Relaxed crystal structures

Ru5Ir4 (R-3m), relaxed in r2SCAN:
{"group": "R-3m", "cell": {"a": 2.704, "c": 58.901}, "sites": [["Ru", "3a", 0, 0, 0], ["Ir", "6c", 0, 0, 0.3703], ["Ir", "6c", 0, 0, 0.7424], ["Ru", "6c", 0, 0, 0.1127], ["Ru", "6c", 0, 0, 0.8153]]}

MgV2Ru3 (P4/mmm), relaxed in r2SCAN:
{"group": "P4/mmm", "cell": {"a": 2.998, "c": 9.282}, "sites": [["Mg", "1a", 0, 0, 0], ["V", "2g", 0, 0, 0.3314], ["Ru", "1d", 0.5, 0.5, 0.5], ["Ru", "2h", 0.5, 0.5, 0.1903]]}
